Relaxed crystal structures

Li2NiMnO4 (I-4m2), relaxed in r2SCAN+U:
{"group": "I-4m2", "cell": {"a": 3.99, "c": 8.502}, "sites": [["Mn", "2a", 0, 0, 0], ["Li", "2b", 0, 0, 0.5], ["Ni", "2c", 0, 0.5, 0.25], ["Li", "2d", 0, 0.5, 0.75], ["O", "4e", 0, 0, 0.2234], ["O", "4f", 0, 0.5, 0.009]]}

LiMnO2 (I41/amd), relaxed in r2SCAN+U:
{"group": "I4_1/amd", "origin": 1, "cell": {"a": 4.139, "c": 8.301}, "sites": [["Mn", "4a", 0, 0, 0], ["Li", "4b", 0, 0, 0.5], ["O", "8e", 0, 0, 0.2339]]}

Li2MnFeO4 (I-4m2), relaxed in r2SCAN+U:
{"group": "I-4m2", "cell": {"a": 4.137, "c": 8.335}, "sites": [["Mn", "2a", 0, 0, 0], ["Li", "2b", 0, 0, 0.5], ["Fe", "2c", 0, 0.5, 0.25], ["Li", "2d", 0, 0.5, 0.75], ["O", "4e", 0, 0, 0.2292], ["O", "4f", 0, 0.5, 0.0145]]}
